Relaxed structures: amorphous Si40Y36Al24 oxide

A learned potential made each cell by melting and quenching, and DFT then relaxed it at 0 K.

A cell of the glass, with its volume free (Al9O63Si15Y13), relaxed in r2SCAN+rVV10:
100
Lattice="10.8066 0 0 0 10.8066 0 0 0 10.8066" pbc="T T T"
Si 6.296 1.026 0.077
O 4.949 2.01 0.132
O 8.281 8.72 0.206
O 0.576 4.229 0.392
Al 10.043 5.424 0.422
O 2.987 8.691 0.406
Si 4.712 3.672 0.533
O 7.371 2.148 0.622
O 5.565 7.88 0.627
Si 10.386 0.471 0.674
O 0.911 1.314 0.896
Si 7.665 3.722 0.911
O 6.154 4.355 1.027
O 0.818 7.342 0.964
Al 6.85 8.951 1.146
O 6.466 10.718 1.287
O 3.592 3.779 1.662
Al 2.124 8.079 1.805
Y 9.892 8.569 1.832
O 9.508 0.1 1.998
O 3.199 0.653 1.95
O 9.632 6.108 2.018
Y 1.737 2.927 2.15
O 8.346 3.555 2.362
O 1.314 9.508 2.486
O 7.605 8.538 2.735
Y 7.702 1.352 2.758
O 3.218 7.433 3.009
Si 2.294 10.711 3.034
O 0.98 4.859 3.214
Si 10.44 5.784 3.431
O 6.053 2.571 3.554
O 1.434 1.071 3.78
Y 7.15 4.579 3.921
O 0.053 7.275 4.027
O 3.232 9.899 4.13
Si 3.811 8.395 4.225
O 5.419 8.464 4.173
Si 7.003 8.778 4.22
O 4.964 4.876 4.347
O 2.944 3.115 4.416
O 9.408 5.053 4.436
Y 2.901 5.451 4.374
O 7.183 10.4 4.527
Al 4.762 3.107 4.587
O 8.58 1.835 4.679
Al 1.847 1.97 5.232
O 7.741 7.857 5.319
Si 8.067 0.589 5.524
O 3.256 7.504 5.474
O 9.404 10.484 5.843
O 0.189 1.974 5.957
O 7.474 4.08 5.968
Y 0.308 7.995 6.105
O 5.249 2.7 6.239
O 1.466 5.023 6.181
Y 9.777 3.997 6.34
O 1.065 10.179 6.452
Si 10.665 0.468 6.562
O 2.66 1.505 6.644
O 7.08 1.155 6.695
Si 6.855 2.936 6.991
Al 7.156 7.77 6.982
O 10.077 6.125 7.073
O 5.545 7.203 7.061
O 3.878 9.519 7.073
Al 3.858 7.755 7.253
O 3.73 5.385 7.398
Si 2.133 5.647 7.52
Al 2.66 10.752 7.515
O 1.944 7.309 7.609
O 7.361 9.315 7.71
O 8.427 2.861 7.778
Y 5.626 10.605 7.913
O 10.103 0.662 8.059
Y 3.886 3.017 8.067
O 10.047 8.364 8.173
O 6.091 3.593 8.307
O 7.841 6.683 8.265
Si 9.462 6.812 8.399
O 3.956 0.968 8.567
O 10.729 3.372 8.714
Y 5.664 5.72 8.781
Al 9.533 2.131 8.893
O 1.682 5.144 8.982
O 1.933 10.135 9.014
O 4.139 7.543 9.165
Y 8.768 9.958 9.279
O 6.961 0.585 9.492
Si 1.125 3.789 9.716
Y 1.157 8.241 9.713
O 2.272 2.674 9.78
O 10.14 6.471 9.812
O 4.349 4.448 9.983
O 4.864 9.994 10.058
O 9.455 1.227 10.382
Y 2.938 0.582 10.529
Si 4.434 8.499 10.456
O 8.597 4.512 10.704
O 10.673 9.787 10.802

A cell of the glass, with its volume free (Al9O63Si15Y13), relaxed in r2SCAN+rVV10:
100
Lattice="10.9116 0 0 0 10.9116 0 0 0 10.9116" pbc="T T T"
O 0.75 9.706 0.353
Si 1.211 3.18 0.737
O 3.132 6.162 0.653
Si 3.993 7.566 0.657
Y 10.047 0.565 0.839
O 9.581 7.557 0.783
O 6.311 1.223 0.948
Y 2.697 10.81 1.097
O 1.164 1.601 1.21
Y 0.881 7.613 1.185
O 2.645 3.698 1.356
O 7.972 4.592 1.365
O 2.915 8.562 1.39
Al 9.289 3.43 1.468
O 0.046 4.012 1.552
O 5.279 7.617 1.631
Y 7.662 8.345 1.61
Y 6.208 3.239 1.686
O 8.442 10.341 1.733
Si 3.173 5.105 1.918
O 8.692 2.086 2.449
O 4.687 4.873 2.442
O 4.614 10.395 2.395
Al 7.934 0.566 2.971
O 2.249 5.832 3.026
O 1.795 10.632 3.093
O 3.887 1.862 3.217
O 0.29 8.418 3.356
Si 4.861 0.623 3.506
Y 4.533 8.487 3.507
O 6.724 8.973 3.623
O 6.406 1.106 3.754
O 8.682 7.328 3.756
O 6.403 3.645 3.883
Si 1.463 9.373 4.045
Al 5.401 5.033 4.094
O 6.112 6.618 4.226
Y 1.898 1.772 4.311
O 8.832 10.833 4.322
Al 10.268 7.372 4.49
Si 7.285 7.714 4.466
O 2.64 8.389 4.463
O 10.677 1.781 4.799
Al 1.999 5.513 4.788
O 0.265 5.971 4.905
O 4.428 10.747 4.938
O 3.967 5.267 5.092
O 1.683 3.796 5.185
Al 6.665 2.579 5.271
Si 9.394 0.977 5.365
O 0.956 10.218 5.381
O 8.327 2.147 5.741
Y 10.439 3.856 5.799
O 7.337 8.048 6.046
O 10.321 8.249 6.049
O 8.801 5.308 6.062
O 2.896 1.566 6.249
Si 4.271 0.717 6.334
O 6.371 4.111 6.334
O 5.572 1.686 6.406
O 2.358 6.349 6.504
Si 10.87 9.706 6.533
Si 3.89 5.805 6.664
O 9.664 10.822 6.706
O 4.884 7.097 6.793
Si 7.658 4.835 7.044
Si 6.401 7.458 7.229
O 0.084 2.394 7.46
Y 0.521 6.89 7.613
O 3.99 4.621 7.748
O 0.338 4.851 7.727
O 4.16 10.671 7.665
Y 2.063 3.195 7.823
O 7.013 6.11 7.875
O 0.683 9.357 7.938
O 8.004 3.73 8.186
O 6.436 8.654 8.302
Y 5.749 3.164 8.48
Y 8.273 10.158 8.56
O 3.823 2.075 8.874
Si 3.645 0.483 9.035
O 9.157 8.156 9.01
Y 10.026 3.461 9.093
O 6.763 0.869 9.2
O 2.161 0.12 9.545
Al 0.636 10.139 9.526
O 9.971 0.002 9.622
O 9.115 5.547 9.936
O 0.418 7.032 9.915
Al 6.069 8.19 9.942
O 1.212 3.347 10.039
Si 9.673 7.088 10.115
O 4.363 7.961 10.066
O 4.506 0.029 10.375
O 6.183 4.116 10.42
Si 6.149 0.29 10.591
Al 7.486 5.284 10.689
O 7.043 6.987 10.722
O 6.763 9.659 10.695
O 9.427 2.472 10.908

A cell of the glass, with its volume free (Al8O63Si15Y14), relaxed in r2SCAN+rVV10:
100
Lattice="10.9254 0 0 0 10.9254 0 0 0 10.9254" pbc="T T T"
O 1.947 9.376 0.026
O 8.741 0.472 0.145
Y 2.356 7.231 0.054
O 4.468 7.903 0.218
Y 5.146 0.639 0.333
O 0.944 0.958 0.319
Al 10.181 1.419 0.621
Si 2.303 1.787 0.588
Y 10.419 4.534 0.639
O 7.987 4.983 0.581
O 9.389 8.56 0.845
O 1.804 3.276 1.1
O 6.206 9.665 1.053
Y 6.271 3.643 1.288
Si 10.47 7.499 1.424
Si 5.295 8.375 1.537
O 3.166 0.932 1.658
O 4.272 4.053 1.69
O 2 5.765 1.789
O 9.924 2.666 1.985
Si 2.751 4.337 1.992
O 6.277 7.201 1.996
Y 8.193 10.023 1.986
O 6.361 1.578 2.064
Y 1.601 10.197 2.068
O 10.372 0.251 2.245
O 0.837 8.069 2.223
O 10.028 6.165 2.306
O 4.321 8.877 2.78
Y 7.842 6.311 2.994
Si 9.945 1.544 3.212
O 8.821 8.5 3.382
Si 6.771 1.136 3.56
O 8.412 1.084 3.551
O 2.44 4.161 3.595
O 6.933 4.382 3.554
O 6.434 10.504 3.735
Y 1.193 6.358 3.879
Al 5.18 9.355 4.285
O 1.641 10.191 4.294
O 10.823 1.808 4.486
O 6.233 2.138 4.658
Al 3.293 3.383 4.917
Si 6.255 3.759 4.916
O 6.169 8.05 4.943
Si 9.302 8.088 4.865
O 0.003 4.964 4.989
O 8.719 6.567 4.987
O 10.908 8.036 4.99
O 3.65 1.677 5.127
O 4.745 4.258 5.144
O 4.334 10.215 5.542
Al 1.381 8.988 5.557
Y 1.417 0.937 5.746
O 2.416 7.578 5.828
O 1.877 3.212 5.989
O 8.528 8.926 6.02
Si 0.625 4.206 6.237
Si 4.38 0.715 6.261
O 7.085 3.932 6.302
Si 7.008 8.273 6.315
Y 8.615 5.395 6.824
O 1.082 10.028 6.918
O 5.743 1.158 7.072
O 10.328 3.612 7.177
O 1.37 5.328 7.19
O 6.261 9.395 7.201
O 7.164 6.995 7.277
O 3.242 0.886 7.471
Al 2.949 7.44 7.53
O 4.277 6.364 8.117
O 10.077 6.6 8.076
Al 6.57 10.834 8.128
Y 6.556 2.933 8.402
O 4.197 3.62 8.361
O 3.469 8.877 8.374
O 7.983 1.074 8.483
O 1.257 2.066 8.451
Al 2.992 2.309 8.523
Si 0.595 5.98 8.464
Al 10.853 3.106 8.821
O 1.585 7.221 8.784
O 8.039 4.593 8.887
Y 1.827 10.324 8.982
Si 4.249 5.096 9.153
Y 5.522 8.358 9.155
O 7.803 9.676 9.238
O 10.27 10.335 9.212
O 5.381 10.594 9.399
Si 8.797 0.035 9.483
O 0.379 4.715 9.482
Y 9.386 8.147 9.508
O 5.758 5.063 9.923
O 7.489 7.095 9.962
Si 7.366 5.511 10.051
O 3.238 1.71 10.178
O 3.091 5.264 10.205
O 10.028 2.682 10.289
O 6.127 2.396 10.444
O 10.881 6.782 10.92

A cell of the glass, with its volume free (Al9O63Si15Y13), relaxed in r2SCAN+rVV10:
100
Lattice="10.8967 0 0 0 10.8967 0 0 0 10.8967" pbc="T T T"
Si 9.955 2.271 0.045
O 2.423 5.389 0.067
O 0.684 2.206 0.335
O 0.175 8.682 0.273
O 5.388 0.741 0.5
Y 8.249 5.952 0.469
O 7.988 8.469 0.771
Si 1.542 9.389 0.76
Al 5.797 4.007 0.908
O 9.171 3.211 1.097
O 2.335 8.056 1.438
Y 4.707 7.764 1.545
O 5.758 5.663 1.698
Y 9.505 10.073 1.687
O 1.107 10.564 1.758
Al 1.017 1.409 1.946
Al 6.144 1.083 2.017
O 6.14 2.869 2.22
O 7.587 0.115 2.326
O 0.994 6.125 2.543
O 10.287 1.374 2.596
O 8.17 5.827 2.628
O 4.473 9.563 2.584
O 2.332 2.27 2.662
Al 9.396 2.882 2.792
Si 2.006 7.345 2.878
Si 6.668 6.024 3.104
O 6.24 7.608 3.349
O 3.45 6.952 3.424
O 5.302 0.822 3.603
O 10.375 4.165 3.585
O 9.273 8.983 3.55
Si 0.696 5.159 3.822
O 1.288 8.48 3.809
Si 4.412 10.409 3.936
O 8.229 3.133 4.033
Y 7.298 9.653 4.054
Si 2.517 2.76 4.192
O 2.016 4.345 4.339
O 6.007 5.283 4.39
Y 6.033 2.999 4.531
O 2.863 10.575 4.461
O 3.937 2.761 4.882
O 1.371 1.947 5.034
Si 1.861 9.436 4.997
O 0.512 6.176 5.059
O 5.195 9.572 5.135
Y 4.758 7.236 5.211
Al 9.08 4.174 5.279
Y 9.88 7.856 5.286
O 7.181 0.585 5.618
O 8.754 5.875 5.608
O 9.787 1.235 5.724
O 0.532 9.846 5.81
O 2.725 8.44 6.036
Si 0.219 2.124 6.133
O 7.94 8.601 6.111
O 10.644 3.68 6.206
Si 8.309 1.472 6.352
O 7.944 3.068 6.401
O 3.729 5.89 6.57
Y 1.627 5.157 6.727
Y 6.347 9.97 7.226
O 5.984 4.607 7.34
Y 7.508 6.507 7.325
O 5.666 7.793 7.268
Al 0.414 10.641 7.428
O 0.723 1.461 7.511
O 0.783 7.325 7.512
Si 2.062 8.298 7.568
Si 4.495 5.103 7.837
O 8.231 1.097 7.941
O 1.919 9.902 8.022
O 3.3 4.032 8.127
O 8.874 5.015 8.246
O 10.066 9.983 8.345
O 4.582 9.717 8.487
Y 7.306 3.291 8.641
O 0.764 4.704 8.707
O 2.925 7.67 8.772
Al 4.732 7.831 8.842
O 5.86 1.765 8.976
O 4.847 6.062 9.085
Al 8.867 10.87 9.143
Si 10.108 4.622 9.166
Al 3.201 10.493 9.176
O 7.443 9.843 9.335
O 7.76 7.207 9.44
O 9.731 3.048 9.508
O 3.362 1.278 9.632
Y 2.401 3.515 10.068
Si 4.854 1.687 10.214
Y 1.175 6.761 10.164
Si 7.224 8.509 10.247
O 5.594 8.247 10.44
O 10.179 5.587 10.483
O 7.042 4.299 10.602
O 2.667 9.761 10.623
O 9.344 0.762 10.673
O 4.517 3.191 10.866

A cell of the glass, with its volume free (Al9O61Si14Y13), relaxed in r2SCAN+rVV10:
97
Lattice="10.7703 0 0 0 10.7703 0 0 0 10.7703" pbc="T T T"
O 1.238 3.194 0.024
Si 4.702 5.57 0.044
O 8.987 6.33 0.038
Y 7.792 0.083 0.165
O 9.075 9.123 0.247
O 6.07 9.463 0.171
O 9.986 1.443 0.34
O 3.237 5 0.476
O 4.944 7.126 0.503
O 5.904 4.606 0.584
Y 1.318 9.103 0.659
O 8.194 3.587 0.846
Al 2.574 3.541 1.135
O 3.813 2.325 1.193
Al 9.197 2.332 1.606
O 1.873 7.491 1.801
O 8.072 1.138 2.111
O 5.161 0.294 2.151
Y 8.367 5.699 2.17
O 0.322 10 2.315
Si 4.358 1.599 2.581
O 7.347 7.436 2.624
Y 5.605 8.82 2.649
O 2.004 3.887 2.714
O 10.323 2.768 2.839
O 10.489 5.424 2.926
Si 0.46 4.036 3.207
O 2.931 1.125 3.257
O 4.46 6.924 3.279
Al 2.762 7.364 3.257
O 4.921 2.768 3.561
O 3.18 9.156 3.551
O 7.411 9.693 3.594
Al 7.968 0.526 3.739
Si 0.054 10.032 3.849
O 7.658 4.421 3.984
Si 2.896 10.588 4.224
O 9.682 0.345 4.34
Al 7.809 8.1 4.332
Al 6.35 3.304 4.55
O 2.258 6.247 4.577
O 8.663 6.522 4.675
O 10.616 8.625 4.659
O 1.33 10.692 4.733
O 7.068 1.611 4.759
O 0.738 3.921 4.826
Y 3.073 4.006 4.863
Al 5.015 6.567 4.904
O 5.169 4.788 5.022
O 6.17 7.877 5.009
Y 0.099 6.244 5.087
O 4.034 0.14 5.322
Y 0.262 1.853 5.522
Si 8.081 5.099 5.546
O 8.388 8.875 5.986
O 7.192 3.689 6.201
O 2.312 2.117 6.254
O 9.526 4.873 6.332
Al 10.059 8.994 6.362
O 4.612 6.67 6.647
O 7.298 6.007 6.816
Si 4.245 10.373 6.84
O 9.331 1.878 6.863
O 3.355 9.049 6.935
Y 7.061 1.523 6.962
O 5.027 2.479 6.971
O 0.136 7.58 7.04
O 3.197 4.179 7.132
O 5.855 10.309 7.114
Y 6.753 8.186 7.196
O 10.536 10.4 7.257
Y 5.481 4.67 7.367
Si 3.436 2.336 7.464
Al 3.732 7.61 7.776
O 3.636 0.641 7.951
Si 9.795 0.845 8.042
Y 8.793 5.354 8.443
Si 0.698 7.069 8.469
O 2.309 7.003 8.58
O 0.272 5.515 8.669
O 8.423 7.641 8.722
O 8.4 0.481 8.778
O 0.212 1.676 8.813
O 5.076 8.132 8.833
O 3.253 2.654 9.1
O 7.191 4.003 9.109
Y 2.342 4.652 9.092
O 4.545 5.484 9.212
O 0.106 7.956 9.709
Si 9.202 7.798 10.158
Y 3.995 0.834 10.278
Si 0.65 1.696 10.393
Si 4.889 8.518 10.386
O 6.287 1.93 10.477
Si 6.864 3.448 10.619
O 3.51 9.341 10.605
O 1.762 0.574 10.709
